Relaxed structures from a DFT study of the As vacancy at the Ga core of the 30° Shockley partial in GaAs (F-43m)

They can include metastable forms and reference structures, such as a clean host or a free molecule. Learned potentials proposed many of the starting structures, and made any amorphous part.

The defect in the dipole's cell (As287Ga288, charge -1), relaxed in r2SCAN:
575
Lattice="21.4436 -19.6645 0.9696 20.3312 19.6645 -0.8532 0 0 16.0337" pbc="T T T"
As 12.492 9.426 -0.382
Ga 28.73 10.223 -0.275
Ga 14.817 10.268 -0.28
As 14.827 12.745 -0.293
As 17.2 6.135 -0.194
Ga 19.523 6.942 -0.154
Ga 26.467 6.937 -0.185
As 19.492 9.395 -0.178
As 26.431 9.389 -0.202
Ga 21.809 10.208 -0.163
Ga 17.167 13.528 -0.182
Ga 24.115 13.478 -0.157
As 21.924 2.85 -0.064
Ga 17.267 3.683 -0.119
Ga 24.231 3.668 -0.081
As 24.16 6.121 -0.143
As 21.805 12.663 -0.139
As 24.133 15.933 -0.089
As 17.22 15.987 -0.119
Ga 19.55 16.798 -0.059
As 12.971 -0.453 0.143
Ga 15.22 0.416 0.054
Ga 22.048 0.398 0.054
Ga 26.896 -2.853 0.227
Ga 12.991 -2.915 0.289
As 31.649 -3.578 0.382
Ga 10.733 -6.302 0.475
Ga 31.627 -6.053 0.476
As 10.759 -3.892 0.477
As 8.396 -7.006 0.599
Ga 6.096 -2.901 0.715
Ga 33.992 -2.744 0.777
As 6.124 -0.426 0.852
As 41.095 -0.399 1.04
Ga 3.88 0.442 0.952
Ga 38.752 0.426 1.034
As 4.207 2.884 1.198
As 34.109 -0.317 1.251
Ga 6.568 3.688 1.262
As 6.629 6.145 1.364
Ga 34.473 3.777 1.535
Ga 8.975 6.934 1.549
As 34.515 6.215 1.568
Ga 11.326 10.263 1.601
As 11.425 2.813 1.678
As 32.182 2.996 1.726
As 13.688 6.138 1.709
Ga 29.914 7.003 1.704
As 15.993 9.424 1.74
As 29.894 9.443 1.713
As 9.575 -0.617 1.765
Ga 13.743 3.68 1.792
As 27.63 6.133 1.813
Ga 16.015 6.963 1.783
As 22.968 9.388 1.839
Ga 18.321 10.229 1.812
Ga 25.278 10.201 1.81
As 18.327 12.687 1.826
As 25.266 12.654 1.83
As 18.443 2.856 1.909
As 25.394 2.853 1.931
Ga 20.758 3.668 1.927
Ga 27.693 3.673 1.88
As 20.689 6.121 1.86
Ga 23.003 6.934 1.861
Ga 20.649 13.499 1.866
As 20.692 15.956 1.937
Ga 23.009 16.779 1.937
As 30.025 -0.411 2.021
Ga 25.55 0.4 2.031
As 16.29 -0.412 2.115
As 23.243 -0.419 2.059
Ga 11.762 0.399 2.075
Ga 18.593 0.408 2.074
As 18.694 -16.789 2.205
Ga 21.011 -15.966 2.167
As 21.058 -3.682 2.189
Ga 16.417 -2.865 2.218
Ga 23.375 -2.871 2.19
As 21.092 -13.507 2.251
Ga 16.492 -12.666 2.32
Ga 23.412 -12.688 2.259
As 16.503 -10.214 2.343
As 23.446 -10.23 2.287
Ga 18.812 -9.402 2.293
Ga 25.771 -9.415 2.327
As 25.77 -6.959 2.302
As 18.795 -6.948 2.275
Ga 21.109 -6.136 2.255
As 14.122 -3.699 2.309
As 28.061 -3.681 2.283
Ga 30.383 -2.822 2.317
Ga 14.161 -6.154 2.357
Ga 28.096 -6.135 2.369
Ga 9.557 -3.007 2.408
Ga 32.157 0.639 2.415
As 30.447 -10.255 2.473
Ga 11.88 -9.434 2.484
As 11.865 -6.991 2.504
As 32.792 -6.928 2.513
Ga 7.238 -6.202 2.618
Ga 35.132 -6.125 2.7
As 7.251 -3.755 2.666
Ga 7.475 0.416 2.742
As 35.179 -3.668 2.756
Ga 37.532 -2.875 2.885
As 2.779 -0.418 2.946
Ga 0.477 0.422 2.983
As 37.753 -0.424 3.1
Ga 35.477 0.387 3.21
As 7.785 2.828 3.256
As 35.599 2.869 3.487
Ga 10.161 3.588 3.603
As 10.158 6.072 3.586
Ga 33.379 6.996 3.596
As 12.492 9.405 3.63
Ga 31.09 3.845 3.739
As 31.053 6.262 3.714
Ga 12.489 6.933 3.688
Ga 14.826 10.222 3.74
Ga 28.744 10.22 3.74
As 14.845 12.681 3.745
As 14.929 2.857 3.841
As 17.192 6.128 3.805
Ga 19.516 6.94 3.849
Ga 26.477 6.943 3.823
As 19.49 9.396 3.818
As 26.437 9.397 3.808
Ga 21.808 10.213 3.84
Ga 17.175 13.491 3.842
Ga 24.127 13.49 3.846
As 21.932 2.851 3.945
As 28.847 2.858 3.881
Ga 17.258 3.674 3.888
Ga 24.237 3.665 3.931
As 24.169 6.121 3.867
As 21.813 12.671 3.859
As 17.226 15.945 3.92
As 24.174 15.951 3.91
Ga 19.552 16.775 3.962
As 19.789 -0.415 4.072
As 26.637 -0.426 4.092
Ga 15.064 0.412 4.087
Ga 22.092 0.401 4.062
Ga 28.92 0.378 4.051
As 22.158 -16.785 4.165
Ga 17.559 -15.963 4.236
Ga 24.489 -15.958 4.177
As 17.588 -3.686 4.219
As 24.539 -3.694 4.221
Ga 19.893 -2.868 4.187
As 12.736 -0.432 4.198
As 17.632 -13.503 4.308
As 24.571 -13.501 4.265
Ga 19.94 -12.686 4.266
Ga 26.904 -12.688 4.327
As 19.963 -10.227 4.294
As 26.946 -10.226 4.346
Ga 22.278 -9.412 4.289
As 15.333 -6.961 4.347
As 22.268 -6.957 4.27
Ga 17.637 -6.14 4.282
Ga 24.589 -6.147 4.291
Ga 12.943 -2.882 4.302
Ga 26.859 -2.872 4.256
Ga 15.353 -9.411 4.362
As 29.298 -6.936 4.399
As 31.658 -3.585 4.388
As 13.051 -10.233 4.459
Ga 29.281 -9.408 4.451
Ga 10.675 -6.142 4.497
Ga 31.63 -6.066 4.482
As 10.639 -3.66 4.502
As 8.387 -6.993 4.612
Ga 6.161 -2.9 4.713
Ga 34.043 -2.84 4.783
As 6.381 -0.434 4.809
Ga 4.043 0.417 4.922
Ga 32.256 0.646 4.892
As 41.133 -0.426 5.103
Ga 38.848 0.416 5.159
As 4.225 2.872 5.198
As 34.386 -0.435 5.256
Ga 6.578 3.673 5.256
As 6.635 6.135 5.361
Ga 34.515 3.738 5.536
As 34.536 6.183 5.574
Ga 8.977 6.927 5.55
Ga 11.324 10.251 5.608
As 11.38 2.787 5.709
As 32.232 2.966 5.689
As 13.675 6.112 5.724
As 29.897 9.43 5.738
Ga 13.721 3.651 5.81
As 27.628 6.133 5.827
Ga 16.012 6.928 5.794
Ga 29.92 6.987 5.754
As 16.002 9.381 5.751
As 22.96 9.388 5.844
Ga 18.328 10.202 5.82
Ga 25.27 10.198 5.818
As 25.254 12.649 5.843
As 18.347 12.655 5.836
As 18.445 2.86 5.915
As 25.394 2.85 5.948
Ga 20.759 3.67 5.934
Ga 27.692 3.675 5.871
As 20.685 6.124 5.865
Ga 23 6.934 5.864
Ga 20.663 13.486 5.873
As 20.719 15.942 5.94
Ga 23.029 16.78 5.933
As 30.264 -0.355 6.013
Ga 18.61 0.41 6.048
As 16.313 -0.418 6.063
As 23.229 -0.421 6.103
Ga 25.53 0.397 6.101
As 18.696 -16.789 6.226
Ga 21.01 -15.961 6.186
As 21.052 -3.685 6.208
Ga 16.418 -2.871 6.212
Ga 23.367 -2.873 6.211
As 21.09 -13.504 6.264
Ga 16.503 -12.674 6.335
Ga 23.409 -12.681 6.27
As 23.445 -10.224 6.297
Ga 18.812 -9.407 6.307
Ga 25.771 -9.41 6.339
As 18.792 -6.952 6.291
As 25.775 -6.951 6.31
Ga 21.105 -6.139 6.271
As 14.124 -3.707 6.287
As 28.081 -3.665 6.287
Ga 30.41 -2.797 6.322
Ga 11.621 0.387 6.27
As 16.505 -10.221 6.359
As 11.869 -7.006 6.449
Ga 14.165 -6.162 6.353
Ga 28.105 -6.125 6.376
As 30.445 -10.264 6.48
Ga 11.884 -9.452 6.468
As 32.786 -6.943 6.523
Ga 7.225 -6.211 6.636
Ga 9.519 -3.004 6.624
Ga 35.133 -6.167 6.72
As 7.22 -3.769 6.71
As 35.18 -3.718 6.785
Ga 37.524 -2.897 6.911
As 2.839 -0.416 6.909
Ga 7.329 0.434 6.94
Ga 0.541 0.418 6.986
As 9.504 -0.609 7.25
As 37.714 -0.441 7.16
Ga 35.436 0.423 7.323
As 7.744 2.853 7.284
As 35.588 2.878 7.541
Ga 10.138 3.604 7.625
As 10.147 6.081 7.599
Ga 33.392 6.956 7.616
As 12.491 9.402 7.64
As 31.089 6.147 7.725
Ga 12.483 6.932 7.698
Ga 14.836 10.189 7.743
Ga 28.726 10.221 7.745
As 14.872 12.634 7.739
As 14.949 2.854 7.849
Ga 31.123 3.682 7.758
As 17.196 6.134 7.823
Ga 26.465 6.934 7.833
As 19.488 9.395 7.838
As 26.428 9.387 7.815
Ga 17.196 13.466 7.843
As 28.837 2.877 7.89
Ga 17.265 3.684 7.897
Ga 24.233 3.666 7.942
As 24.158 6.12 7.875
Ga 19.519 6.942 7.861
Ga 21.805 10.208 7.852
As 21.802 12.662 7.878
Ga 24.112 13.479 7.86
As 17.28 15.914 7.902
As 24.13 15.933 7.93
Ga 29.104 0.441 8.033
As 21.925 2.85 7.956
Ga 19.59 16.773 7.964
As 19.746 -0.413 8.092
As 26.779 -0.407 8.091
Ga 15.216 0.416 8.07
Ga 22.056 0.398 8.086
As 22.164 -16.788 8.177
Ga 24.495 -15.961 8.182
As 17.569 -3.685 8.231
As 24.56 -3.681 8.231
Ga 19.877 -2.866 8.199
As 12.967 -0.453 8.158
Ga 17.562 -15.981 8.269
As 17.632 -13.516 8.327
As 24.572 -13.505 8.268
Ga 19.938 -12.691 8.282
Ga 26.907 -12.7 8.33
As 19.967 -10.231 8.306
Ga 22.282 -9.41 8.301
As 22.278 -6.953 8.28
Ga 17.623 -6.141 8.294
Ga 24.6 -6.137 8.301
Ga 12.988 -2.915 8.305
Ga 26.888 -2.859 8.265
As 26.942 -10.237 8.353
Ga 15.34 -9.42 8.374
As 15.316 -6.963 8.359
As 29.286 -6.95 8.408
As 31.621 -3.617 8.401
As 13.036 -10.245 8.471
Ga 29.274 -9.418 8.458
Ga 10.729 -6.3 8.491
Ga 31.611 -6.085 8.49
As 10.755 -3.89 8.492
As 8.392 -7.007 8.616
Ga 6.093 -2.9 8.732
Ga 33.993 -2.886 8.775
As 6.121 -0.425 8.874
Ga 3.877 0.441 8.979
As 41.173 -0.427 9.112
As 34.138 -0.472 9.202
Ga 38.861 0.393 9.177
As 4.203 2.883 9.219
Ga 6.566 3.686 9.28
As 6.627 6.143 9.382
As 34.543 6.124 9.601
Ga 8.973 6.929 9.568
Ga 11.321 10.253 9.618
As 11.423 2.811 9.695
Ga 34.534 3.65 9.671
As 13.687 6.132 9.73
Ga 29.922 6.985 9.721
As 29.896 9.43 9.725
As 9.572 -0.616 9.777
As 32.227 2.923 9.788
Ga 13.741 3.677 9.811
As 27.631 6.132 9.83
Ga 16.017 6.949 9.813
As 15.998 9.404 9.782
Ga 18.325 10.214 9.84
Ga 25.273 10.202 9.825
As 25.262 12.654 9.847
As 18.439 2.859 9.927
Ga 20.754 3.671 9.944
Ga 27.697 3.674 9.908
As 20.683 6.124 9.877
Ga 22.997 6.936 9.877
As 22.962 9.39 9.855
As 18.337 12.668 9.868
Ga 20.655 13.487 9.893
As 25.4 2.851 9.952
As 20.702 15.942 9.973
Ga 23.015 16.774 9.964
As 16.284 -0.412 10.13
As 23.268 -0.416 10.09
As 30.196 -0.375 10.12
Ga 11.759 0.398 10.09
Ga 18.586 0.41 10.09
Ga 25.589 0.399 10.08
Ga 21.004 -15.974 10.205
As 21.059 -3.682 10.21
Ga 16.415 -2.865 10.234
Ga 23.376 -2.868 10.216
As 18.69 -16.811 10.259
As 21.091 -13.515 10.275
Ga 23.411 -12.69 10.281
As 23.447 -10.23 10.307
Ga 18.809 -9.412 10.314
Ga 25.773 -9.41 10.347
As 18.795 -6.956 10.294
As 25.778 -6.952 10.321
Ga 21.108 -6.137 10.275
As 14.12 -3.7 10.324
As 28.086 -3.666 10.303
Ga 16.494 -12.69 10.355
As 16.503 -10.233 10.363
Ga 14.159 -6.155 10.372
Ga 28.106 -6.122 10.389
Ga 9.553 -3.004 10.423
Ga 30.421 -2.81 10.37
As 30.444 -10.261 10.491
Ga 11.879 -9.437 10.492
As 11.863 -6.993 10.515
As 32.792 -6.942 10.525
Ga 7.233 -6.2 10.633
Ga 32.387 0.604 10.645
Ga 35.152 -6.221 10.698
As 7.247 -3.754 10.683
As 35.246 -3.803 10.703
Ga 7.477 0.417 10.76
Ga 37.585 -2.94 10.88
As 2.799 -0.424 10.988
Ga 0.502 0.412 11.05
As 37.693 -0.485 11.151
As 7.787 2.83 11.273
Ga 35.229 -0.319 11.427
Ga 37.805 3.613 11.442
As 35.563 2.603 11.619
Ga 10.163 3.589 11.621
As 10.159 6.075 11.605
Ga 33.387 6.996 11.589
As 31.065 6.247 11.726
Ga 12.49 6.936 11.707
As 12.492 9.41 11.651
Ga 28.741 10.223 11.745
Ga 31.101 3.825 11.757
As 17.191 6.128 11.836
Ga 26.473 6.947 11.835
As 19.491 9.395 11.849
As 26.436 9.4 11.82
Ga 14.823 10.23 11.777
As 14.841 12.691 11.784
As 14.929 2.857 11.86
As 28.855 2.869 11.908
Ga 17.257 3.674 11.91
Ga 24.234 3.669 11.945
As 24.166 6.124 11.88
Ga 19.516 6.94 11.873
Ga 21.809 10.211 11.862
As 21.815 12.668 11.887
Ga 17.174 13.494 11.875
Ga 24.128 13.488 11.868
As 24.176 15.947 11.936
As 21.929 2.854 11.959
As 17.217 15.943 11.967
Ga 19.54 16.773 11.987
As 19.783 -0.414 12.084
As 26.733 -0.406 12.13
Ga 15.061 0.413 12.104
Ga 22.083 0.402 12.071
Ga 29.052 0.402 12.127
As 22.165 -16.789 12.195
Ga 24.494 -15.954 12.2
As 17.586 -3.686 12.235
As 24.558 -3.683 12.24
Ga 19.89 -2.867 12.203
As 12.733 -0.432 12.213
As 17.613 -13.559 12.335
As 24.577 -13.496 12.286
Ga 19.919 -12.711 12.289
Ga 26.91 -12.676 12.346
As 19.958 -10.243 12.313
Ga 22.275 -9.416 12.306
As 22.273 -6.957 12.287
Ga 17.636 -6.139 12.297
Ga 24.597 -6.139 12.309
Ga 12.942 -2.881 12.317
Ga 26.886 -2.858 12.277
As 26.958 -10.211 12.363
Ga 15.351 -9.409 12.373
As 15.332 -6.959 12.36
As 29.334 -6.898 12.41
As 31.776 -3.489 12.382
As 13.05 -10.232 12.46
Ga 29.296 -9.38 12.466
Ga 10.672 -6.138 12.507
Ga 31.674 -5.991 12.486
As 10.637 -3.657 12.516
As 8.385 -6.991 12.622
Ga 34.229 -2.533 12.551
Ga 6.163 -2.901 12.735
As 6.397 -0.435 12.831
Ga 4.064 0.416 12.949
As 41.08 -0.426 13.135
Ga 38.758 0.384 13.212
As 4.236 2.874 13.216
Ga 32.822 0.63 13.284
Ga 6.585 3.681 13.273
As 6.642 6.144 13.378
Ga 34.525 3.816 13.523
As 34.537 6.245 13.578
Ga 8.983 6.942 13.566
Ga 11.33 10.284 13.62
As 11.383 2.789 13.727
As 32.244 3.016 13.718
As 13.676 6.118 13.743
Ga 29.914 7.003 13.749
As 29.894 9.443 13.742
Ga 13.723 3.654 13.829
As 27.625 6.143 13.837
Ga 16.009 6.942 13.822
As 15.997 9.401 13.787
Ga 18.326 10.213 13.848
Ga 25.274 10.197 13.835
As 18.445 2.859 13.933
Ga 20.759 3.671 13.95
Ga 27.683 3.687 13.887
As 20.688 6.123 13.884
Ga 23.002 6.934 13.882
As 22.964 9.387 13.864
As 25.258 12.648 13.862
As 18.339 12.667 13.871
Ga 20.658 13.491 13.897
As 25.388 2.855 13.957
As 20.706 15.947 13.967
Ga 23.021 16.781 13.955
As 16.31 -0.417 14.078
As 23.221 -0.42 14.101
As 30.46 -0.29 14.074
Ga 18.605 0.409 14.061
Ga 25.519 0.4 14.087
Ga 21.002 -15.963 14.207
As 21.055 -3.682 14.222
Ga 16.417 -2.87 14.227
Ga 23.371 -2.87 14.222
As 18.696 -16.811 14.256
As 21.09 -13.505 14.283
Ga 23.409 -12.676 14.287
Ga 16.507 -12.65 14.34
As 23.452 -10.218 14.313
Ga 18.816 -9.397 14.32
As 18.796 -6.944 14.305
As 25.795 -6.936 14.325
Ga 21.108 -6.134 14.285
As 14.123 -3.704 14.302
As 28.135 -3.636 14.295
Ga 30.478 -2.737 14.316
Ga 11.625 0.388 14.289
As 16.51 -10.202 14.37
Ga 25.78 -9.397 14.354
Ga 14.165 -6.158 14.365
Ga 28.13 -6.099 14.386
As 30.454 -10.244 14.495
Ga 11.88 -9.44 14.467
As 11.867 -6.997 14.457
As 32.789 -6.899 14.532
Ga 9.523 -3.005 14.642
Ga 7.229 -6.213 14.652
Ga 35.097 -6.017 14.694
As 7.224 -3.772 14.728
As 35.123 -3.517 14.724
Ga 37.472 -2.788 14.913
As 2.835 -0.415 14.921
Ga 0.532 0.415 14.987
Ga 7.341 0.437 14.959
As 37.36 -0.325 15.099
Ga 34.838 0.584 15.06
As 9.511 -0.611 15.272
As 7.751 2.857 15.3
As 35.555 2.942 15.538
Ga 10.143 3.611 15.642
As 10.152 6.092 15.613
Ga 33.373 7.011 15.607
Ga 31.096 3.748 15.74
As 31.071 6.199 15.729
Ga 12.487 6.949 15.712
As 14.951 2.855 15.866
As 28.828 2.883 15.893
Ga 29.058 0.432 15.966
As 19.741 -0.414 16.101
As 26.74 -0.404 16.07
As 22.175 -16.789 16.186
Ga 24.502 -15.957 16.195
As 17.57 -3.68 16.245
As 24.567 -3.679 16.239
Ga 19.878 -2.865 16.211
Ga 17.541 -15.961 16.265
As 17.626 -13.497 16.332
As 24.578 -13.501 16.283
Ga 19.935 -12.681 16.295
Ga 26.912 -12.692 16.346
As 19.969 -10.222 16.319
Ga 22.285 -9.406 16.315
As 22.282 -6.949 16.293
Ga 17.625 -6.135 16.308
Ga 24.605 -6.134 16.312
As 26.95 -10.228 16.368
Ga 15.341 -9.405 16.384
As 15.317 -6.952 16.373
As 29.299 -6.93 16.424
As 13.029 -10.204 16.479
Ga 29.283 -9.403 16.473
